Relaxed crystal structures

ScFe4Zn (P63mc), relaxed in r2SCAN:
{"group": "P6_3mc", "cell": {"a": 4.902, "c": 7.984}, "sites": [["Sc", "2b", "1/3", "2/3", 0.063], ["Zn", "2b", "1/3", "2/3", 0.4403], ["Fe", "2a", 0, 0, -0.0011], ["Fe", "6c", 0.1673, 0.8327, 0.7482]]}
